Relaxed point defects in Cu8Zn2Si (C2/m)

Each is one defect in a periodic cell, named by the atoms that it adds and removes. Nearby atoms may have rearranged, and its site needn't be the most stable one. Unless it was free, the lattice is the bulk crystal's, which may come from another functional.

One interstitial H atom (Cu32HSi4Zn8), relaxed in r2SCAN with the lattice free:
45
Lattice="-4.8387 -1.8343 -5.5063 1.6325 -7.3338 -5.5456 -1.6334 -7.3325 5.5436" pbc="T T T"
Cu -2.696 -9.218 -8.648
H -4.018 -8.279 -8.283
Zn -1.364 -7.333 -7.528
Cu -3.831 -11.01 -7.032
Cu -3.84 -7.283 -6.965
Cu -2.375 -9.172 -6.012
Cu -2.374 -5.498 -6.023
Si -4.827 -12.835 -5.513
Si -4.843 -9.178 -5.48
Cu -0.825 -7.337 -5.051
Cu -0.818 -11.007 -5.034
Cu -3.348 -14.666 -4.553
Cu -3.372 -3.681 -4.554
Cu -3.363 -11.002 -4.544
Cu -3.359 -7.344 -4.527
Cu 0.646 -5.45 -4.094
Cu 0.626 -9.176 -4.031
Zn -1.817 -12.837 -3.541
Zn -1.824 -9.185 -3.539
Zn -1.837 -5.494 -3.539
Cu -4.393 -12.82 -3.064
Cu -4.403 -9.173 -3.057
Cu -4.414 -5.504 -3.071
Cu -0.433 -3.655 -2.453
Cu -0.426 -11.007 -2.446
Cu -0.507 -7.379 -2.415
Zn -3.009 -11 -1.98
Zn -3.023 -7.333 -1.974
Zn -3.005 -3.682 -1.968
Cu -5.468 -11.002 -1.492
Cu -5.464 -7.337 -1.491
Cu -1.467 -12.839 -0.989
Cu -1.467 -9.184 -0.965
Cu -1.48 -5.497 -0.965
Cu -1.468 -1.835 -0.971
Cu -4.008 -9.17 -0.48
Cu -4.015 -5.501 -0.475
Si -0.004 -3.666 -0.002
Cu -2.46 -11 0.502
Cu -2.45 -7.335 0.505
Cu -0.997 -9.168 1.515
Cu -0.996 -5.504 1.52
Zn -3.445 -9.166 2.002
Cu -2.055 -7.335 3.084
Si -1.623 -7.342 5.504
